Relaxed structures from a DFT study of the aqueous equilibrium [La(OH)3(H2O)5] ⇌ [La(OH)4(H2O)2]⁻ + 2 H2O + H⁺

They can include metastable forms and fragments. Learned potentials proposed many of the starting structures.

A dissolved species with 12 outer waters (31 H, 1 La and 17 O atoms, singlet), relaxed in B3LYP-D4 in a continuum of water:
49
pbc="F F F"
La 0.082 0.657 -0.571
O 1.854 -0.964 -0.619
O -0.166 1.65 1.825
O -1.983 -0.381 0.131
O -0.941 1.343 -2.662
O 1.325 2.909 -0.983
H 0.71 3.486 -1.495
H -2.315 -0.131 1.007
H -0.74 1.073 2.387
H 1.63 -1.915 -0.618
H -1.798 0.975 -2.923
H 1.671 3.429 -0.217
H 0.725 1.67 2.248
O 1.071 0.834 -4.411
H 0.316 1.006 -3.786
H 1.793 0.484 -3.844
O 3.13 -0.215 -2.797
H 2.668 -0.528 -1.955
H 3.736 0.483 -2.506
O -1.439 -2.933 0.478
H -2.217 -3.377 0.069
H -1.614 -1.948 0.324
O 2.429 4.1 1.224
H 1.83 4.704 1.69
H 2.477 3.297 1.798
O -3.768 -1.147 -1.623
H -4.594 -0.66 -1.489
H -3.126 -0.791 -0.926
O -0.605 3.942 -2.648
H -1.353 4.366 -2.202
H -0.842 2.959 -2.696
O -1.245 -2.624 3.168
H -0.318 -2.793 3.398
H -1.313 -2.833 2.199
O -3.704 -3.79 -0.932
H -3.843 -2.845 -1.203
H -4.474 -4.012 -0.387
O 2.447 1.742 2.636
H 2.749 1.696 3.555
H 2.891 0.986 2.155
O 3.563 -0.242 1.219
H 3.787 -1.018 1.753
H 2.902 -0.575 0.521
O -1.903 0.034 3.181
H -1.643 -0.921 3.239
H -2.178 0.284 4.076
O 0.926 -3.715 -0.617
H 0.055 -3.469 -0.209
H 1.356 -4.285 0.037

A dissolved species with 12 outer waters (31 H, 1 La and 17 O atoms, singlet), relaxed in B3LYP-D4 in a continuum of water:
49
pbc="F F F"
La -0.09 -0.001 0.014
O 2.079 -0.965 0.362
O -0.312 1.159 2.319
O -2.007 -1.4 0.27
O -0.462 0.419 -2.381
O -0.4 2.539 -0.823
H -0.566 2.054 -1.672
H -1.835 -2.307 0.593
H -1.17 1.63 2.428
H 1.998 -1.893 0.648
H -1.271 -0.06 -2.631
H -1.253 2.967 -0.55
H 0.422 1.82 2.417
O 1.807 -3.874 -1.991
H 2.403 -4.565 -2.318
H 2.307 -3.019 -2.106
O 1.912 2.713 2.407
H 1.916 3.193 1.546
H 2.529 1.951 2.272
O 1.426 -3.843 0.706
H 1.984 -4.515 1.125
H 1.585 -3.939 -0.269
O 1.581 -0.028 -3.907
H 0.754 0.165 -3.342
H 1.93 0.839 -4.158
O 3.06 -1.483 -2.082
H 2.715 -1.215 -1.18
H 2.571 -0.923 -2.733
O 3.479 0.491 2.024
H 2.967 -0.097 1.374
H 4.332 0.664 1.599
O -3.899 -0.218 1.614
H -3.178 -0.704 1.084
H -4.659 -0.151 1.016
O -1.278 -4.054 1.206
H -0.301 -4.013 1.066
H -1.388 -4.107 2.167
O -2.929 -1.394 -2.245
H -3.77 -0.916 -2.218
H -2.616 -1.418 -1.292
O -2.721 3.632 0.051
H -2.834 3.173 0.92
H -2.636 4.573 0.267
O -2.876 2.144 2.332
H -3.324 2.464 3.129
H -3.32 1.28 2.09
O 1.78 3.985 -0.068
H 1.023 3.475 -0.446
H 2.537 3.774 -0.634

A dissolved species with 12 outer waters (35 H, 1 La and 19 O atoms, singlet), relaxed in B3LYP-D4 in a continuum of water:
55
pbc="F F F"
La 1.234 1.365 -0.344
O 1.21 3.561 0.496
O 0.811 1.714 -2.981
O 3.651 1.68 -1.5
O 2.596 -0.01 1.228
O 0.593 -1.1 -1.333
O -0.547 0.771 1.778
O -1.269 1.464 -0.588
H 0.47 4.126 0.757
H -0.084 -0.81 -1.994
H 3.566 1.465 -2.453
H 0.031 1.174 -3.199
H -1.073 0.941 0.934
H 2.991 0.532 1.926
H -1.723 2.31 -0.436
H 4.144 0.911 -1.135
H -0.682 -0.182 1.993
H 1.383 -1.409 -1.835
H 1.555 1.316 -3.489
O -2.159 2.618 3.029
H -1.511 1.955 2.689
H -2.948 2.068 3.246
O -2.736 -1.354 4.201
H -2.061 -1.614 3.525
H -3.239 -2.162 4.383
O -2.479 3.935 0.613
H -2.434 3.491 1.497
H -3.417 4.131 0.481
O 4.413 -0.753 -0.428
H 3.737 -0.507 0.306
H 5.19 -1.131 0.009
O 3.072 0.567 -4.003
H 3.107 -0.348 -3.629
H 3.477 0.532 -4.881
O -4.243 0.856 3.608
H -3.734 0.024 3.782
H -4.756 0.671 2.807
O -1.515 0.003 -2.701
H -2.207 -0.672 -2.551
H -1.543 0.606 -1.88
O -0.865 -1.926 2.315
H -1.101 -2.291 1.426
H 0.107 -2.101 2.415
O 1.831 -2.19 2.456
H 2.137 -1.356 1.964
H 2.167 -2.933 1.934
O 3.009 -1.716 -2.516
H 3.252 -2.614 -2.787
H 3.603 -1.483 -1.753
O -1.231 -2.879 -0.227
H -0.511 -2.328 -0.611
H -2.026 -2.62 -0.74
O -3.37 -2.008 -1.872
H -3.726 -2.662 -2.494
H -4.15 -1.63 -1.436

A dissolved species with 12 outer waters (35 H, 1 La and 19 O atoms, singlet), relaxed in B3LYP-D4 in a continuum of water:
55
pbc="F F F"
La -0.053 1.38 0.426
O -0.876 3.268 1.665
O 0.353 1.139 -3.307
O 2.429 1.087 -0.28
O 0.831 0.52 2.532
O -0.818 -2.036 -2.419
O -2.125 -0.259 1.067
O -1.432 0.341 -1.416
H -0.364 4.081 1.784
H -1.11 -1.148 -2.052
H 2.715 0.156 -0.502
H -0.328 0.811 -2.656
H -2.125 -0.322 0.078
H 0.243 0.866 3.224
H -2.206 0.81 -1.762
H 3.067 1.409 0.373
H -1.897 -1.164 1.414
H 0.072 -1.86 -2.794
H 0.969 0.381 -3.393
O 1.757 -1.298 -3.306
H 2.249 -1.728 -4.021
H 2.318 -1.385 -2.491
O -4.308 1.221 1.75
H -5.098 0.813 1.367
H -3.564 0.609 1.524
O -2.365 3.781 -1.895
H -2.599 4.667 -2.209
H -2.78 3.705 -0.992
O 3.091 -1.404 -0.965
H 2.693 -2.087 -0.356
H 4.06 -1.582 -0.995
O -1.443 2.084 3.995
H -2.256 1.589 3.817
H -1.246 2.56 3.135
O -0.53 -3.788 -0.436
H -0.789 -4.664 -0.761
H -0.662 -3.155 -1.201
O 0.293 3.218 -1.475
H -0.635 3.511 -1.661
H 0.507 2.609 -2.219
O 1.967 -3.23 0.652
H 1.115 -3.5 0.24
H 1.701 -2.787 1.496
O 1.055 -1.974 2.901
H 0.987 -0.939 2.79
H 1.419 -2.144 3.782
O -1.416 -2.707 1.965
H -0.55 -2.51 2.398
H -1.169 -3.157 1.124
O -3.285 3.595 0.637
H -2.373 3.532 1.057
H -3.741 2.782 0.947
O 5.819 -1.811 -1.141
H 6.316 -1.194 -0.581
H 6.116 -2.69 -0.856

A dissolved species with 12 outer waters (35 H, 1 La and 19 O atoms, singlet), relaxed in B3LYP-D4 in a continuum of water:
55
pbc="F F F"
La -0.732 2.408 0.152
O -0.456 4.312 1.507
O 0.783 3.818 -1.507
O 2.973 1.25 0.925
O 0.44 0.826 1.61
O 0.261 0.586 -1.526
O -2.868 1.26 1.146
O -2.228 2.675 -1.845
H 0.06 5.127 1.453
H 0.143 0.989 -2.42
H 3.062 0.596 0.2
H 0.72 3.393 -2.382
H -3.498 1.186 0.386
H 0.338 -0.113 1.4
H -2.53 3.589 -1.954
H 2.02 1.122 1.224
H -2.704 0.33 1.436
H 1.179 0.229 -1.48
H 1.727 3.737 -1.211
O 3.235 3.591 -0.388
H 3.162 2.727 0.108
H 4.003 3.487 -0.968
O 1.465 -2.693 0.083
H 1.497 -3.545 -0.415
H 0.556 -2.345 -0.106
O -0.093 0.901 4.151
H 0.736 1.07 4.623
H 0.151 0.92 3.162
O -0.382 2.197 -3.607
H -0.726 1.978 -4.484
H -1.186 2.402 -3.014
O 1.21 -4.992 -1.43
H 0.336 -4.675 -1.769
H 1.792 -5.008 -2.205
O -4.324 1.286 -1.175
H -4.306 0.443 -1.652
H -3.526 1.813 -1.521
O -1.243 -3.949 -2.104
H -1.216 -3.092 -1.612
H -1.365 -3.705 -3.034
O -0.99 -1.688 -0.585
H -1.51 -1.524 0.239
H -0.691 -0.818 -0.936
O 2.709 -0.618 -1.145
H 3.271 -0.892 -1.884
H 2.356 -1.453 -0.737
O -0.736 -1.761 3.854
H -0.481 -0.83 4.069
H 0.086 -2.173 3.494
O -2.363 -1.363 1.768
H -3.142 -1.929 1.877
H -1.776 -1.545 2.557
O 1.574 -2.874 2.809
H 1.678 -3.807 3.047
H 1.55 -2.861 1.818

A dissolved species with 12 outer waters (35 H, 1 La and 19 O atoms, singlet), relaxed in B3LYP-D4 in a continuum of water:
55
pbc="F F F"
La 0.284 0.761 -1.114
O 0.371 3.037 -0.378
O 2.014 1.607 -2.946
O 3.642 0.64 0.328
O 1.209 -0.253 0.943
O 1.326 -1.608 -2.003
O -1.774 -0.745 -0.31
O -1.308 0.559 -2.97
H 1.292 3.305 -0.206
H 0.59 -1.882 -2.604
H 3.77 0.25 -0.561
H 1.686 1.566 -3.858
H -2.285 -0.866 -1.127
H 0.804 0.027 1.785
H -2.193 0.872 -2.714
H 2.748 0.296 0.632
H -1.643 -1.664 0.061
H 1.31 -2.197 -1.21
H 2.759 0.961 -2.902
O 1.283 -2.748 0.475
H 1.284 -1.752 0.766
H 2.043 -3.173 0.898
O 3.727 -0.419 -2.338
H 2.939 -1.017 -2.318
H 4.412 -0.878 -2.846
O -3.706 1.964 -1.666
H -3.558 1.777 -0.711
H -4.635 1.74 -1.818
O -3.072 1.279 1.003
H -2.359 1.926 1.255
H -2.59 0.52 0.598
O -1.062 2.92 1.812
H -0.637 2.242 2.382
H -0.471 2.992 0.993
O -2.042 -3.966 -2.099
H -1.654 -4.776 -2.464
H -1.66 -3.23 -2.642
O -2.848 -0.032 3.458
H -3.342 0.42 4.159
H -3.071 0.458 2.631
O -0.931 -1.909 -3.505
H -1.169 -0.915 -3.328
H -0.895 -2.017 -4.467
O -1.385 -3.268 0.488
H -0.4 -3.225 0.539
H -1.582 -3.629 -0.409
O -0.156 0.727 3.325
H -1.069 0.401 3.488
H 0.266 0.823 4.207
O 1.163 1.06 5.765
H 1.562 0.236 6.086
H 0.584 1.345 6.489
O 3.321 3.339 0.001
H 3.46 2.365 0.137
H 3.649 3.752 0.813

A dissolved species with 12 outer waters (39 H, 1 La and 21 O atoms, singlet), relaxed in B3LYP-D4 in a continuum of water:
61
pbc="F F F"
La -0.973 1.073 0.092
O -2.14 2.691 1.543
O -0.833 0.812 -3.859
O 1.386 -0.122 -0.146
O -1.381 -0.681 1.806
O -1.422 -1.134 -1.38
O -3.799 0.634 -0.212
O -2.206 1.878 -1.936
H -2.951 3.096 1.203
H -0.664 -1.647 -1.743
H 1.723 -0.518 -0.978
H -1.395 1.243 -3.119
H -3.49 1.086 -1.039
H -1.801 -0.284 2.588
H -2.282 2.835 -2.058
H 1.341 -0.849 0.526
H -4.081 -0.272 -0.464
H -1.85 -1.756 -0.756
H -0.907 -0.14 -3.696
O 0.769 2.846 -0.956
H 1.485 2.873 -0.301
H 1.17 2.45 -1.768
O 0.779 1.943 1.938
H 1.347 1.337 2.461
H 0.43 2.631 2.548
O -2.369 -2.818 0.73
H -1.576 -3.37 0.572
H -2.028 -2.001 1.234
O 0.659 -2.738 -2.252
H 0.53 -3.235 -3.074
H 1.44 -2.149 -2.406
O 0.19 -3.958 0.187
H 0.473 -4.884 0.187
H 0.421 -3.605 -0.705
O 0.931 -1.857 1.896
H 0.783 -2.702 1.422
H 0.014 -1.419 1.953
O -4.615 -2.039 -0.626
H -3.825 -2.44 -0.191
H -4.554 -2.311 -1.554
O 2.641 -0.919 -2.526
H 2.41 -0.02 -2.86
H 3.523 -0.848 -2.087
O 1.644 1.549 -3.222
H 2.023 2.075 -3.942
H 0.73 1.277 -3.53
O 4.964 -0.738 -1.057
H 5.724 -0.298 -1.466
H 4.649 -0.116 -0.354
O -0.593 4.007 3.155
H -1.283 3.576 2.546
H -0.929 3.877 4.054
O 3.764 0.966 0.729
H 3.666 0.702 1.664
H 2.883 0.715 0.36
O -2.8 1.191 3.658
H -2.57 1.773 2.871
H -2.256 1.532 4.383
O 2.488 0.041 3.113
H 2.566 -0.082 4.071
H 2.028 -0.762 2.775

A dissolved species with 12 outer waters (39 H, 1 La and 21 O atoms, singlet), relaxed in B3LYP-D4 in a continuum of water:
61
pbc="F F F"
La 0.161 0.689 0.185
O -0.719 2.573 1.423
O 0.655 -0.245 -3.233
O 2.825 0.724 0.144
O 0.9 -0.604 2.193
O 0.582 -2.015 0.011
O -2.304 -0.305 0.931
O -1.476 0.126 -1.625
H -1.373 2.329 2.101
H 1.317 -2.167 -0.619
H 3.299 -0.085 -0.168
H -0.19 -0.184 -2.7
H -2.432 -0.25 -0.043
H 0.23 -0.946 2.813
H -1.82 0.936 -2.035
H 3.048 0.811 1.099
H -2.45 -1.249 1.178
H 0.932 -1.794 0.917
H 1.127 0.562 -2.961
O 1.014 2.302 -1.716
H 1.527 3.025 -1.274
H 0.212 2.723 -2.113
O 1.644 3.466 2.228
H 2.105 2.656 2.535
H 0.717 3.152 1.998
O -1.384 -3.725 -0.671
H -1.918 -3.162 -1.29
H -0.656 -3.122 -0.374
O 2.371 4.199 -0.283
H 3.331 4.105 -0.38
H 2.177 3.929 0.657
O 2.073 -2.408 -2.323
H 1.554 -1.653 -2.701
H 1.541 -3.222 -2.481
O -2.985 1.393 2.989
H -3.771 1.918 2.777
H -2.861 0.797 2.214
O -2.612 -2.946 1.653
H -3.519 -3.273 1.747
H -2.245 -3.375 0.839
O -2.041 4.169 -0.155
H -1.509 3.572 0.476
H -1.718 5.067 0.004
O 0.419 -4.626 -2.621
H 0.818 -5.469 -2.358
H -0.255 -4.435 -1.927
O 4.105 -1.54 -0.738
H 4.882 -1.346 -1.284
H 3.443 -1.93 -1.358
O -1.389 3.251 -2.609
H -1.671 3.648 -1.741
H -1.414 3.981 -3.245
O -2.716 -2.055 -2.367
H -3.654 -1.952 -2.146
H -2.281 -1.179 -2.104
O -1.227 -1.857 3.827
H -0.88 -2.557 4.398
H -1.692 -2.33 3.103
O 2.775 0.981 2.888
H 2.018 0.298 2.745
H 3.361 0.625 3.57

A dissolved species with 12 outer waters (39 H, 1 La and 21 O atoms, singlet), relaxed in B3LYP-D4 in a continuum of water:
61
pbc="F F F"
La -0.098 0.586 0.406
O -1.313 2.435 1.478
O 0.835 0.338 -3.323
O 2.36 -0.484 0.117
O -0.135 -0.963 2.422
O -0.416 -1.876 -0.775
O -2.682 -0.361 0.635
O -1.216 1.101 -1.763
H -2.28 2.344 1.485
H 0.462 -2.256 -1.021
H 2.35 -1.173 -0.583
H 0.059 0.621 -2.758
H -3.049 -0.41 -0.287
H -0.427 -0.545 3.244
H -1.303 2.05 -1.927
H 2.47 -1 0.95
H -2.607 -1.284 0.95
H -0.77 -2.42 -0.034
H 0.474 -0.355 -3.909
O 1.342 2.487 -0.856
H 1.73 3.151 -0.233
H 2.08 2.16 -1.392
O 1.607 1.726 2.271
H 2.382 1.25 2.654
H 0.994 1.902 3.026
O -0.564 4.919 1.207
H -0.902 3.966 1.321
H -0.851 5.388 2.005
O 3.711 0.332 3.391
H 3.308 -0.539 3.147
H 4.515 0.397 2.854
O -1.633 -2.801 1.485
H -1.035 -2.136 1.99
H -1.685 -3.609 2.014
O -2 -2.479 -2.902
H -1.426 -2.311 -2.108
H -2.281 -3.404 -2.831
O -0.233 -1.828 -4.854
H -0.648 -1.765 -5.727
H -0.941 -2.121 -4.225
O -0.49 2.256 3.945
H -0.892 2.364 3.017
H -0.485 3.144 4.331
O 2.077 -2.67 -1.579
H 2.146 -2.784 -2.564
H 2.47 -3.465 -1.19
O -4.194 1.595 1.819
H -4.828 1.868 1.141
H -3.724 0.821 1.424
O 2.194 -2.915 -4.276
H 1.308 -2.59 -4.572
H 2.235 -3.84 -4.561
O 2.091 4.186 1.15
H 1.179 4.565 1.208
H 2.024 3.354 1.676
O -3.438 -0.202 -1.965
H -2.587 0.361 -1.968
H -3.154 -1.044 -2.373
O 2.28 -1.787 2.547
H 1.287 -1.507 2.567
H 2.318 -2.744 2.68

A dissolved species with 12 outer waters (39 H, 1 La and 21 O atoms, singlet), relaxed in B3LYP-D4 in a continuum of water:
61
pbc="F F F"
La -0.251 1.024 0.293
O -1.551 2.66 1.53
O 0.705 2.244 -3.457
O 3.083 -1.166 0.47
O 0.665 -0.869 1.598
O -0.051 -1.187 -1.304
O -2.583 -0.214 0.713
O -1.344 1.552 -1.899
H -2.456 2.828 1.23
H -0.756 -1.155 -1.999
H 2.905 -1.328 -0.478
H -0.111 1.956 -2.946
H -3.352 0.286 0.4
H 0.735 -0.647 2.54
H -1.997 2.267 -1.892
H 2.18 -1.069 0.898
H -2.756 -1.167 0.46
H -0.21 -1.981 -0.743
H 1.075 1.434 -3.868
O 1.593 2.443 -0.911
H 2.487 2.127 -0.654
H 1.493 2.381 -1.894
O 1.507 2.087 2.086
H 1.336 1.607 2.943
H 1.364 3.027 2.277
O -0.281 -3.057 0.705
H 0.363 -3.775 0.775
H 0.119 -2.238 1.185
O -2.952 -2.8 0.187
H -2.014 -3.051 0.349
H -3.092 -2.877 -0.787
O 2.119 1.248 6.648
H 2.898 1.812 6.521
H 2.468 0.446 7.068
O -1.612 1.967 4.009
H -1.908 2.705 4.56
H -1.611 2.299 3.034
O 2.399 -1.511 -2.322
H 2.518 -2.448 -2.539
H 1.464 -1.437 -1.984
O 3.778 1.492 0.555
H 3.623 0.516 0.489
H 3.112 1.767 1.222
O -2.843 -0.475 3.531
H -2.463 0.382 3.827
H -2.774 -0.419 2.554
O 0.792 0.697 4.258
H 1.256 0.896 5.103
H -0.086 1.148 4.312
O 1.862 -0.071 -4.58
H 2.15 -0.623 -3.809
H 2.645 0.04 -5.141
O -0.626 -0.601 -5.596
H -0.646 -1.475 -6.015
H 0.308 -0.479 -5.3
O -1.95 -0.619 -3.149
H -1.518 -0.594 -4.033
H -1.8 0.292 -2.713
O -3.441 -2.785 -2.518
H -2.915 -1.988 -2.789
H -3.052 -3.523 -3.011

A dissolved species (4 H, 1 La and 4 O atoms, charge -1, singlet), relaxed in B3LYP-D4 in a continuum of water:
9
pbc="F F F"
La 0.083 0.067 -0.024
O -1.827 0.314 -1.433
O 1.983 -0.741 -1.223
O -0.527 -1.527 1.645
O 0.598 2.218 0.88
H -0.087 2.89 1.004
H 2.263 -1.667 -1.204
H -0.491 -1.369 2.599
H -1.994 -0.184 -2.245

A dissolved species (4 H, 1 La and 4 O atoms, charge -1, singlet), relaxed in B3LYP-D4 in a continuum of water:
9
pbc="F F F"
La 0.136 0.115 -0.143
O 1.874 -1.142 0.902
O -1.298 -1.421 -1.281
O -1.197 1.296 1.443
O 1.167 1.534 -1.766
H 0.907 2.452 -1.923
H 1.756 -2.044 1.233
H -2.039 -1.864 -0.844
H -1.306 1.074 2.378

A dissolved species (4 H, 1 La and 4 O atoms, charge -1, singlet), relaxed in B3LYP-D4 in a continuum of water:
9
pbc="F F F"
La 0.074 -0.041 0.177
O 0.063 -1.112 -1.958
O 0.508 2.271 -0.205
O 1.81 -1.03 1.49
O -2.015 -0.493 1.234
H -0.676 -1.629 -2.306
H -2.792 0.083 1.205
H 2.744 -0.805 1.375
H 0.284 2.756 -1.012
